Relaxed structures: amorphous SiO2/HfO2 with an oxide layer of 75% Zr and 25% Bi

Each slab has the added oxide between SiO2 below and HfO2 above. Learned potentials melted, quenched and relaxed it. DFT then relaxed only its middle, for up to 12 steps.

A slab (Bi2Hf24O111Si24Zr6), relaxed in r2SCAN:
167
Lattice="10.5 0 0 0 10.5 0 0 0 30" pbc="T T F"
O 3.967 4.629 5.482
O 3.258 1.998 5.717
O 1.226 3.705 5.773
O 4.621 7.228 5.815
Si 2.859 3.557 6.077
O 6.643 5.344 6.145
Si 5.016 5.669 6.229
O 9.648 1.973 6.545
O 9.304 4.615 6.525
O 6.356 9.007 6.479
O 3.869 9.921 6.534
O 8.404 7.239 6.583
Si 4.815 8.59 6.749
O 8.76 9.915 6.706
Si 10.417 3.417 6.755
Si 8.084 5.656 6.91
Si 3.644 0.997 6.964
Si 7.81 8.662 7.111
Si 8.967 0.831 7.494
O 5.014 1.647 7.552
O 2.965 3.715 7.688
O 4.716 5.544 7.806
O 2.458 1.23 8.106
O 7.546 1.38 8.052
O 0.539 3.223 8.274
O 4.599 8.04 8.278
O 8.011 5.58 8.538
O 2.336 6.853 8.462
Si 2.073 2.758 8.64
Si 6.07 1.26 8.699
Si 3.93 6.607 8.704
O 7.625 8.585 8.744
O 9.85 0.458 8.788
O 5.637 10.237 9.068
O 10.43 6.488 9.262
O 0.984 8.976 9.354
Si 1.222 7.371 9.496
O 6.352 2.521 9.755
Si 9.012 5.793 9.787
Si 6.719 9.297 9.851
O 2.346 2.974 10.209
O 4.069 6.245 10.265
Si 9.337 0.279 10.378
O 8.747 4.264 10.367
Si 7.223 3.61 10.636
O 7.796 10.271 10.564
O 6.273 4.923 10.707
O 5.926 8.292 10.838
O 8.604 6.894 10.93
Si 1.168 9.156 10.984
O 1.492 7.526 11.137
O 9.379 1.646 11.236
O 4.31 1.476 11.27
O 10.215 9.774 11.326
Si 4.903 5.416 11.36
Si 3.331 2.74 11.477
O 2.314 10.015 11.663
O 4.047 4.141 11.867
O 7.356 2.96 12.108
Si 8.537 6.914 12.536
Si 5.749 8.263 12.458
Si 8.665 2.166 12.624
O 5.264 6.402 12.648
O 5.977 9.983 12.686
Zr 3.819 0.207 12.752
O 2.592 2.2 12.847
O 8.122 5.455 13.069
O 7.233 7.826 13.1
O 4.219 8.537 13.128
O 9.84 7.386 13.351
O 9.797 2.929 13.466
O 8.003 0.998 13.591
Si 6.586 0.331 13.974
O 5.255 1.321 14.105
Bi 1.048 2.061 14.395
Zr 6.686 5.764 14.366
O 2.966 5.458 14.457
O 2.681 0.179 14.568
O 6.152 3.951 14.589
Hf 3.471 7.249 14.635
O 1.577 8.327 15.008
Zr 4.661 2.937 15.305
Zr 10.065 7.194 15.312
O 6.692 9.899 15.274
O 5.414 7.108 15.459
O 2.562 3.115 15.642
O 8.075 6.61 15.635
Si 1.86 9.808 15.668
O 0.524 0.125 16.077
O 9.177 8.808 16.11
O 0.476 5.612 16.158
Hf 2.328 4.983 16.465
Hf 7.15 8.363 16.519
O 3.034 6.903 16.571
O 5.328 1.901 16.798
O 4.628 4.674 16.76
O 2.729 9.688 17.044
O 5.242 8.826 17.413
Hf 4.75 6.736 17.668
Hf 9.754 10.088 17.657
Hf 4.605 0.22 17.789
O 6.752 6.892 18.073
O 9.329 1.471 18.19
O 7.846 9.442 18.162
O 3.434 1.985 18.299
O 0.106 8.144 18.343
Bi 8.763 3.789 18.528
O 2.823 4.681 18.472
Hf 4.835 3.538 18.555
O 6.757 3.721 18.552
Hf 1.998 8.926 18.921
O 3.307 7.364 19.001
O 0.717 0.01 19.153
O 5.818 0.586 19.255
O 4.984 5.522 19.551
O 3.41 10.176 19.56
O 8.588 5.622 19.741
O 0.883 5.456 19.997
Zr 10.108 6.973 20.037
Hf 7.005 9.728 20.03
Hf 6.758 6.479 20.088
Hf 10.011 1.366 20.184
Hf 3.061 1.557 20.177
Zr 2.777 5.861 20.171
O 5.639 8.171 20.447
O 4.525 2.915 20.523
O 8.797 2.941 20.471
O 8.643 0.06 20.639
O 1.353 2.437 20.598
O 1.452 7.949 20.643
O 8.306 7.959 20.599
O 6.708 1.496 22.249
O 10.206 1.494 22.246
O 3.211 6.744 22.25
O 10.209 6.743 22.247
O 3.211 1.494 22.251
O 6.704 6.745 22.251
O 3.212 4.021 22.442
O 6.705 4.022 22.444
O 10.21 4.019 22.442
O 3.211 9.271 22.443
O 6.707 9.273 22.441
O 10.209 9.271 22.442
Hf 1.461 2.905 22.73
Hf 4.958 2.904 22.734
Hf 8.458 2.905 22.731
Hf 1.459 8.156 22.728
Hf 4.959 8.154 22.732
Hf 8.458 8.156 22.731
Hf 3.211 0.24 23.834
Hf 6.71 0.241 23.833
Hf 10.21 0.243 23.831
Hf 3.211 5.491 23.833
Hf 6.708 5.49 23.835
Hf 10.21 5.491 23.83
O 1.455 1.536 24.203
O 4.963 1.535 24.209
O 8.461 1.535 24.206
O 1.456 6.785 24.2
O 4.959 6.784 24.207
O 8.461 6.782 24.201
O 1.462 4.343 24.257
O 4.957 4.34 24.265
O 8.458 4.341 24.257
O 1.462 9.595 24.255
O 4.96 9.592 24.26
O 8.458 9.593 24.257

A slab (Bi2Hf24O111Si24Zr6), relaxed in r2SCAN:
167
Lattice="10.5 0 0 0 10.5 0 0 0 30" pbc="T T F"
O 2.502 4.258 5.421
O 5.231 5.897 5.644
O 10.445 3.09 5.84
Si 3.899 4.96 6.071
O 7.493 2.953 6.265
O 7.966 6.501 6.3
Si 1.437 3.488 6.434
O 4.702 3.563 6.399
Si 9.06 3.06 6.78
Si 6.396 6.218 6.787
O 0.376 6.528 6.813
O 3.147 6.063 7.043
O 2.119 2.193 7.098
Si 6.14 3.351 7.148
Si 9.309 6.097 7.183
O 9.16 4.525 7.425
O 5.918 7.503 7.643
O 6.425 4.864 7.725
Si 1.668 5.991 7.734
O 9.197 1.808 7.814
O 1.319 4.409 7.794
O 5.834 2.175 8.217
O 5.696 10.062 8.382
O 3.481 0.656 8.463
O 9.209 6.753 8.631
Si 2.323 1.757 8.651
Si 6.169 8.598 8.803
Si 5.029 0.92 8.882
O 7.749 8.847 8.994
O 0.892 1.212 9.172
O 1.892 6.64 9.213
Si 9.854 1.72 9.296
O 2.987 2.799 9.749
Si 8.475 7.597 9.731
O 5.45 8.005 10.075
O 8.821 0.776 10.182
O 9.956 3.096 10.213
O 7.442 6.483 10.311
O 4.994 1.278 10.487
Si 2.03 6.201 10.78
O 9.392 8.105 10.922
O 3.355 9.043 10.853
Si 3.66 2.049 11.045
O 1.391 4.732 10.966
O 3.59 6.448 11.235
Si 4.394 7.872 11.247
Si 10.466 4.073 11.423
O 0.828 9.628 11.357
O 2.548 0.991 11.501
Si 8.261 0.653 11.716
O 9.318 5.236 11.657
Si 7.784 5.788 11.717
Si 2.348 9.934 11.72
O 1.179 7.108 11.796
Si 0.12 8.299 11.928
O 6.754 4.559 11.973
O 7.403 1.987 12.136
O 7.381 9.755 12.074
O 3.909 2.893 12.387
O 5.251 8.153 12.614
O 9.525 0.655 12.706
O 7.604 7.01 12.789
O 0.183 3.45 12.907
Si 7.066 3.325 12.989
Si 6.827 8.447 12.968
O 2.682 9.535 13.243
O 10.229 8.405 13.497
Si 4.266 2.818 13.973
O 5.86 2.98 14.003
O 8.183 3.928 13.99
Bi 9.372 10.069 14.446
O 7.085 8.809 14.526
O 3.569 4.152 14.622
Zr 9.989 4.026 14.712
O 1.111 5.557 14.719
O 3.915 1.473 14.863
O 0.812 0.37 15.119
Zr 2.67 10.02 15.088
Si 2.275 4.626 15.444
O 1.408 3.291 15.821
O 9.434 2.487 15.91
O 2.094 8.21 15.971
O 4.421 9.456 15.99
O 9.308 8.054 16.202
Zr 0.41 6.927 16.277
O 9.769 5.255 16.56
Zr 7.359 8.568 16.602
O 6.708 0.059 16.692
Hf 0.66 1.573 16.707
O 2.686 5.583 16.703
Hf 4.827 0.912 16.844
O 5.957 2.519 16.833
O 5.9 7.208 16.779
Zr 3.904 7.669 16.908
O 2.596 0.635 17.021
Zr 7.812 1.858 17.113
O 9.45 0.416 17.174
O 0.758 6.557 18.326
O 8.24 3.534 18.424
Bi 6.008 5.211 18.378
O 7.898 6.303 18.508
O 3.8 8.868 18.526
O 3.918 3.784 18.637
O 4.123 6.43 18.577
O 8.002 8.916 18.599
O 0.773 1.23 18.715
O 0.804 3.901 18.693
Hf 9.574 5.169 18.709
O 4.425 1.02 18.86
Hf 2.459 5.147 18.93
O 0.757 9.237 18.861
O 7.656 1.089 19.02
Hf 2.496 10.437 19.097
Hf 9.452 10.362 19.156
Hf 4.159 2.573 20.169
O 6.001 6.417 20.217
Hf 0.75 7.74 20.233
Hf 7.731 7.66 20.179
Hf 0.778 2.566 20.285
Hf 7.963 2.597 20.27
O 9.601 6.543 20.3
Hf 4.327 7.768 20.258
O 2.428 6.567 20.389
O 2.489 1.364 20.522
O 6.052 3.393 20.542
O 9.609 1.338 20.589
O 2.49 3.886 20.709
O 9.539 3.906 20.652
O 5.995 8.9 20.71
O 9.462 9.035 20.749
O 2.588 9.115 20.737
O 0.769 2.644 22.368
O 4.267 2.644 22.368
O 7.769 2.646 22.367
O 0.77 7.894 22.37
O 4.268 7.894 22.371
O 7.772 7.896 22.37
O 0.775 5.171 22.565
O 4.274 5.171 22.564
O 7.774 5.173 22.562
O 0.773 10.42 22.564
O 4.273 10.42 22.564
O 7.773 10.421 22.561
Hf 2.523 4.056 22.854
Hf 6.024 4.057 22.852
Hf 9.524 4.058 22.852
Hf 2.522 9.306 22.856
Hf 6.023 9.308 22.853
Hf 9.523 9.307 22.854
Hf 0.773 1.393 23.952
Hf 4.274 1.393 23.953
Hf 7.774 1.394 23.951
Hf 0.775 6.643 23.954
Hf 4.275 6.641 23.954
Hf 7.775 6.642 23.954
O 2.52 2.686 24.327
O 6.021 2.687 24.323
O 9.521 2.687 24.323
O 2.52 7.936 24.329
O 6.021 7.937 24.326
O 9.523 7.937 24.327
O 2.524 0.245 24.378
O 6.025 0.246 24.377
O 9.523 0.245 24.378
O 2.526 5.494 24.379
O 6.026 5.496 24.378
O 9.524 5.496 24.378

A slab (Bi2Hf24O111Si24Zr6), relaxed in r2SCAN:
167
Lattice="10.5 0 0 0 10.5 0 0 0 29" pbc="T T F"
O 4.016 4.548 5.21
O 1.372 5.433 5.329
O 9.2 5.596 5.282
O 5.059 8.904 5.291
O 6.581 5.103 5.416
O 3.246 7.139 5.389
O 7.426 7.683 5.455
O 7.062 10.428 5.528
O 5.934 2.507 5.574
O 8.515 2.015 5.677
O 2.529 9.743 5.668
O 0.161 3.307 5.85
Si 2.9 5.617 5.797
Si 5.436 4.038 5.881
Si 7.759 6.128 5.864
O 0.315 0.647 5.98
Si 0.003 4.905 6.003
Si 3.629 8.592 5.961
Si 6.535 8.962 5.957
Si 7.073 1.446 6.107
Si 9.963 1.967 6.38
Si 1.467 10.311 6.753
O 2.956 5.472 7.423
O 5.168 4.098 7.497
O 7.894 6.068 7.475
O 0.84 8.974 7.471
O 10.377 5.223 7.602
O 3.792 8.636 7.597
O 6.391 8.9 7.596
O 7.075 1.338 7.726
O 2.117 0.875 7.827
O 9.82 1.981 8
O 5.305 6.587 7.956
Si 4.356 5.309 8.221
O 4.625 1.343 8.305
Si 5.158 8.145 8.338
Si 9.157 5.873 8.455
Si 10.385 8.787 8.794
O 9.614 7.375 8.917
Si 3.148 1.31 8.965
Si 6.102 1.685 8.991
O 9.373 10.084 8.97
Si 9.719 1.151 9.389
O 2.792 2.776 9.524
O 6.539 3.163 9.575
O 8.701 4.82 9.608
O 4.036 5.061 9.767
O 5.238 8.447 9.884
O 0.959 8.866 10
O 2.965 0.219 10.162
O 8.762 2.111 10.268
Si 7.956 3.545 10.328
O 6.189 0.78 10.36
O 0.502 0.931 10.393
Si 2.879 4.118 10.405
O 1.448 4.839 10.61
Si 1.523 10.209 10.701
Si 4.806 8.425 11.425
O 3.351 7.722 11.492
Si 5.851 0.572 11.942
O 7.821 3.938 11.887
O 3.253 3.881 11.975
O 4.7 9.931 12.019
O 1.652 9.641 12.233
O 5.891 7.637 12.293
Zr 1.26 4.818 12.594
Si 2.246 8.119 12.591
O 5.48 1.883 12.818
O 8.61 6.699 12.783
O 1.14 6.943 12.792
O 7.12 10.361 12.769
O 0.899 2.825 12.909
Zr 7.41 8.019 13.474
Zr 7.904 4.937 13.622
Zr 4.225 3.314 13.718
O 5.777 4.651 13.775
O 9.907 4.403 14.033
O 9.266 1.686 14.083
Si 10.395 2.833 14.146
O 2.849 8.31 14.079
O 2.544 4.992 14.189
Bi 0.053 9.273 14.344
O 3.159 1.727 14.482
Bi 7.459 0.85 14.68
O 7.078 6.616 14.807
O 8.347 9.389 14.865
Zr 2.43 6.712 15.246
O 1.14 0.107 15.434
Si 2.022 1.432 15.539
O 0.828 2.662 15.537
O 7.506 3.998 15.643
O 4.433 3.748 15.75
O 0.654 7.815 15.698
Hf 5.834 5.288 15.812
O 4.323 6.884 15.885
O 2.52 1.559 17.103
O 2.261 6.746 17.346
O 6.032 1.776 17.365
O 9.373 1.756 17.379
O 6.27 6.828 17.426
O 2.59 9.255 17.543
O 5.989 9.384 17.5
O 2.394 4.069 17.607
O 9.544 4.246 17.57
O 9.404 6.977 17.567
O 9.464 9.469 17.582
Zr 4.247 2.979 17.715
Hf 7.756 3.033 17.686
O 5.931 4.312 17.657
Hf 4.322 8.111 17.673
Hf 0.617 2.972 17.77
Hf 0.66 8.119 17.818
Hf 7.792 8.175 17.947
Hf 2.512 0.186 18.988
Hf 5.976 0.369 18.965
Hf 9.453 0.396 18.992
Hf 2.438 5.507 19.03
O 4.163 1.435 19.099
O 0.792 1.452 19.086
Hf 9.483 5.607 19.071
Hf 6.034 5.657 19.143
O 4.224 6.714 19.092
O 7.705 1.51 19.217
O 0.74 6.721 19.316
O 7.733 4.228 19.43
O 0.705 4.185 19.5
O 4.21 4.197 19.478
O 7.742 6.806 19.465
O 4.269 9.426 19.471
O 0.768 9.451 19.463
O 7.71 9.495 19.493
O 2.481 0.102 21.164
O 5.983 0.101 21.161
O 9.48 0.102 21.166
O 2.482 5.35 21.152
O 9.482 5.35 21.151
O 5.984 5.351 21.151
O 2.482 2.821 21.351
O 5.979 2.822 21.352
O 9.48 2.823 21.352
O 2.482 8.076 21.356
O 5.98 8.075 21.355
O 9.482 8.075 21.356
Hf 0.732 3.936 21.633
Hf 4.231 3.935 21.635
Hf 7.73 3.937 21.634
Hf 0.732 9.19 21.648
Hf 4.232 9.188 21.646
Hf 7.731 9.189 21.647
Hf 2.481 1.353 22.746
Hf 5.981 1.35 22.745
Hf 9.48 1.354 22.747
Hf 2.481 6.597 22.738
Hf 5.98 6.598 22.738
Hf 9.48 6.596 22.738
O 0.732 0.056 23.123
O 4.235 0.054 23.12
O 7.729 0.055 23.122
O 0.731 5.302 23.108
O 4.232 5.301 23.108
O 7.734 5.303 23.108
O 0.731 2.498 23.163
O 4.229 2.496 23.166
O 7.729 2.498 23.164
O 0.731 7.742 23.167
O 4.23 7.742 23.168
O 7.729 7.742 23.167

A slab (Bi2Hf24O111Si24Zr6), relaxed in r2SCAN:
167
Lattice="10.5 0 0 0 10.5 0 0 0 29" pbc="T T F"
O 6.726 3.791 5.01
O 4.233 2.712 5.08
O 1.91 1.123 5.469
O 9.252 4.657 5.506
Si 5.255 3.833 5.695
O 4.84 5.424 5.674
O 0.233 6.815 5.823
O 0.331 9.541 5.845
Si 3.357 1.663 5.996
Si 7.985 3.82 6.038
O 4.16 0.255 6.224
O 8.543 8.26 6.298
O 8.288 2.269 6.356
Si 10.364 5.351 6.461
Si 10.164 8.204 6.458
Si 1.011 0.326 6.571
O 1.026 4.237 6.604
O 6.202 9.382 6.698
O 4.175 7.852 6.83
Si 4.406 6.244 7.039
Si 4.647 9.438 7.077
O 10.489 1.35 7.276
O 2.946 2.609 7.277
O 5.408 3.419 7.292
O 7.623 4.59 7.428
O 3.037 5.492 7.43
Si 7.622 9.087 7.351
Si 8.918 1.454 7.595
Si 2.288 4.052 7.605
O 8.337 10.475 7.688
O 1.908 10.267 7.795
O 9.9 5.67 7.994
O 10.433 8.205 8.072
O 5.475 5.844 8.248
Si 6.268 4.406 8.281
O 4.267 9.809 8.618
O 7.386 8.302 8.737
O 8.599 2.178 8.992
Si 10.288 6.881 8.999
Si 2.814 10.272 9.108
O 1.89 4.021 9.21
O 6.582 3.723 9.709
O 1.143 6.46 9.771
O 3.134 1.091 10.051
Si 7.575 2.508 10.197
O 9.221 7.259 10.17
Si 7.718 7.889 10.257
Si 1.352 4.979 10.415
O 2.545 9.33 10.444
O 6.664 1.246 10.624
O 6.721 6.846 10.918
O 10.432 4.484 11.014
O 7.542 9.288 11.117
Si 3.358 0.021 11.301
O 4.932 10.019 11.442
O 8.483 2.817 11.468
Si 6.529 10.469 11.596
O 2.37 5.153 11.687
Si 9.463 3.888 12.174
Bi 5.064 7.402 12.224
O 2.648 0.414 12.643
O 8.39 4.998 12.735
O 6.813 0.145 13.171
O 10.339 3.25 13.349
Si 2.407 5.472 13.284
O 5.882 3.986 13.442
O 3.274 6.821 13.575
Si 7.092 5.06 13.672
O 6.411 6.534 13.771
O 0.939 5.78 13.922
O 4.816 8.817 13.881
O 3.226 4.271 14.003
O 4.495 1.957 14.276
Si 4.609 3.55 14.421
Zr 2.917 0.715 14.576
O 8.293 2.105 14.618
Bi 10.198 9.163 14.809
O 1.848 9.321 14.894
Zr 6.239 9.902 14.924
O 1.546 1.876 15.146
Hf 10.174 2.565 15.207
O 7.574 4.878 15.248
Hf 3.419 8.036 15.305
O 7.61 8.502 15.426
Si 0.778 5.998 15.561
O 10.219 7.254 15.925
O 4.218 10.169 15.859
O 10.02 0.389 16.019
Zr 7.09 2.705 15.996
O 5.114 3.854 15.951
O 2.207 6.606 15.999
O 0.214 4.516 16.051
Zr 7.06 6.682 16.136
O 5.121 7.4 16.246
O 6.362 0.824 16.368
O 8.931 2.828 17
O 8.52 6.199 17.646
Zr 4.712 0.269 17.91
O 3.735 2.18 17.875
O 6.122 5.771 17.919
O 3.486 9.008 17.872
O 0.753 2.252 18.004
O 6.391 2.756 17.957
O 0.827 9.206 17.956
O 8.833 9.249 17.974
Hf 10.157 0.379 18.083
O 3.589 5.698 18.064
O 6.059 9.141 18.083
Hf 4.724 3.989 18.2
Hf 10.182 4.038 18.152
O 0.681 5.824 18.168
Hf 9.995 7.569 18.31
Zr 4.717 7.42 18.403
O 8.611 0.794 19.348
O 8.596 4.066 19.444
Hf 2.247 2.159 19.456
Hf 7.434 5.824 19.495
Hf 2.168 9.191 19.508
Hf 7.454 9.368 19.473
O 3.347 0.391 19.558
Hf 7.381 2.359 19.591
Hf 2.179 5.699 19.552
O 3.297 3.897 19.71
O 6.094 0.603 19.842
O 8.575 7.533 19.804
O 0.815 0.459 19.908
O 0.798 3.975 19.936
O 3.279 7.46 19.877
O 5.998 4.106 19.985
O 6.054 7.445 19.985
O 0.758 7.562 19.978
O 1.94 2.276 21.624
O 7.19 2.279 21.623
O 1.938 5.767 21.625
O 7.189 5.769 21.625
O 1.936 9.267 21.621
O 7.186 9.272 21.62
O 4.663 2.269 21.824
O 9.911 2.271 21.818
O 4.66 5.767 21.824
O 9.91 5.769 21.821
O 4.658 9.265 21.818
O 9.909 9.271 21.812
Hf 0.524 0.52 22.103
Hf 5.772 0.517 22.105
Hf 0.527 4.02 22.108
Hf 5.777 4.019 22.111
Hf 0.523 7.519 22.104
Hf 5.772 7.517 22.107
Hf 3.188 2.266 23.211
Hf 8.438 2.268 23.207
Hf 3.187 5.764 23.212
Hf 8.438 5.769 23.21
Hf 3.185 9.263 23.208
Hf 8.437 9.269 23.203
O 1.89 0.521 23.577
O 4.33 0.511 23.631
O 7.141 0.523 23.577
O 9.582 0.517 23.628
O 1.893 4.019 23.585
O 4.336 4.015 23.637
O 7.144 4.022 23.587
O 9.586 4.018 23.631
O 1.89 7.516 23.58
O 4.331 7.516 23.635
O 7.142 7.524 23.578
O 9.583 7.522 23.629

A slab (Bi2Hf24O111Si24Zr6), relaxed in r2SCAN:
167
Lattice="10.5 0 0 0 10.5 0 0 0 30" pbc="T T F"
O 2.177 1.953 5.271
O 4.917 3.121 5.533
O 10.025 1.533 5.689
O 7.594 2.522 5.786
O 1.139 9.95 5.791
O 7.888 10.375 5.918
Si 1.027 1.058 6.05
Si 3.613 2.255 6.044
O 4.228 0.771 6.218
Si 8.544 1.323 6.334
O 7.317 7.693 6.315
Si 6.32 3.353 6.37
O 6.665 4.953 6.378
O 0.892 7.412 6.53
O 9.104 5.886 6.651
O 3.289 8.769 6.669
Si 1.653 8.799 6.838
O 0.946 4.78 6.872
Si 7.343 9.203 6.918
Si 7.544 6.204 6.958
Si 0.102 6.146 7.18
Si 4.272 9.977 7.188
O 3.107 3.1 7.344
O 5.803 9.532 7.31
O 1.308 1.248 7.655
O 6.145 2.661 7.849
Si 2.081 4.221 7.88
O 8.712 1.345 7.979
O 3.034 5.487 8.235
O 8.376 9.32 8.198
O 1.35 9.315 8.38
O 7.179 6.339 8.537
O 3.615 0.023 8.573
Si 2.012 0.276 8.767
O 10.498 6.438 8.759
Si 8.544 0.18 9.102
O 5.193 4.646 9.246
Si 5.558 3.091 9.339
O 1.691 3.505 9.284
O 4.785 7.111 9.435
Si 3.997 5.702 9.505
Si 6.353 6.892 9.82
O 4.177 2.403 9.878
O 7.176 0.342 9.968
O 9.75 0.21 10.151
O 1.937 1.033 10.187
Si 2.588 2.527 10.261
O 6.893 8.327 10.317
O 6.748 2.943 10.434
Si 10.351 6.351 10.382
O 8.867 5.83 10.73
O 3.315 5.534 10.956
O 0.77 5.245 11.108
O 0.135 7.766 11.106
Si 6.915 9.7 11.086
O 6.425 6.016 11.188
Si 9.419 0.451 11.737
O 2.38 3.193 11.716
Si 2.142 4.811 11.833
O 8.743 1.902 11.931
Si 7.355 2.764 11.917
Si 7.82 5.74 11.959
O 5.678 10.116 12.013
O 8.268 9.753 12.079
O 0.236 0.123 12.557
O 7.738 4.211 12.563
Zr 0.747 8.695 12.737
O 6.296 2.008 12.879
O 2.654 8.535 12.865
O 8.223 6.733 13.16
Si 5.899 0.518 13.374
O 2.035 5.176 13.396
O 5.882 7.995 13.843
O 4.791 4.437 13.941
O 4.566 0.328 14.271
Zr 7.765 8.437 14.268
Zr 4.035 8.565 14.302
O 10.165 8.568 14.43
O 7.017 10.418 14.402
Bi 10.218 5.03 15.05
Zr 3.229 4.698 15.051
Bi 6.362 4.473 15.325
O 3.411 6.928 15.443
O 3.117 2.724 15.648
O 9.44 0.601 15.654
O 2.368 9.326 15.699
O 8.966 3.579 15.787
O 6.439 2.366 15.857
Hf 0.43 9.849 16.005
O 7.906 7.691 16.071
O 4.905 9.09 16.248
Hf 5.421 0.515 16.278
O 1.307 4.521 16.311
Hf 8.316 1.859 16.599
O 4.644 4.798 16.632
O 9.963 6.232 16.844
Hf 3.381 8.124 17.15
O 7.109 0.281 17.301
O 0.969 1.032 17.341
Si 8.465 6.787 17.285
Zr 2.507 2.294 17.422
O 7.494 5.502 17.503
O 4.109 1.042 17.69
O 0.249 9.059 17.697
O 2.341 6.709 18.285
O 4.915 7.132 18.314
Zr 0.746 5.247 18.365
O 8.115 2.247 18.609
O 2.474 4.013 18.593
Hf 4.229 5.171 18.577
O 8.728 7.526 18.675
O 2.653 9.338 18.733
O 9.675 4.353 18.983
O 5.68 9.563 19.04
O 5.658 4.032 19.141
Hf 7.644 4.293 19.162
Hf 0.761 10.434 19.171
Hf 7.304 0.309 19.419
O 9.287 10.247 19.577
Hf 4.083 0.152 19.693
O 2.274 1.38 19.672
O 5.709 1.465 19.935
Hf 5.712 7.772 20.147
Hf 2.33 7.633 20.193
O 0.759 6.123 20.296
O 7.325 5.997 20.376
O 3.971 6.118 20.42
Hf 9.215 8.249 20.411
O 0.718 8.824 20.498
O 7.378 8.906 20.678
O 4.014 8.76 20.751
O 7.586 3.52 21.179
O 0.522 3.506 21.303
O 3.98 3.471 21.322
O 0.406 1.014 21.506
O 7.69 1.054 21.516
O 3.94 0.977 21.567
Hf 2.231 2.462 21.683
Hf 5.731 2.519 21.695
Hf 9.324 2.498 21.838
O 9.268 6.947 22.127
O 2.254 6.951 22.128
O 5.756 6.95 22.122
Hf 0.525 5.414 22.326
Hf 4.025 5.417 22.325
Hf 7.53 5.415 22.324
O 2.274 4.428 22.823
O 5.775 4.431 22.822
O 9.274 4.424 22.832
O 2.259 9.522 22.804
O 5.764 9.523 22.793
O 9.259 9.518 22.807
Hf 4.006 0.123 23.342
Hf 0.504 0.12 23.352
Hf 7.507 0.122 23.353
O 2.264 1.458 23.507
O 5.763 1.458 23.509
O 9.265 1.454 23.525
Hf 2.261 7.854 23.933
Hf 5.762 7.859 23.928
Hf 9.265 7.85 23.935
O 0.515 6.599 24.072
O 4.015 6.603 24.065
O 7.515 6.605 24.062
O 4.017 9.045 24.645
O 0.511 9.04 24.653
O 7.504 9.043 24.653
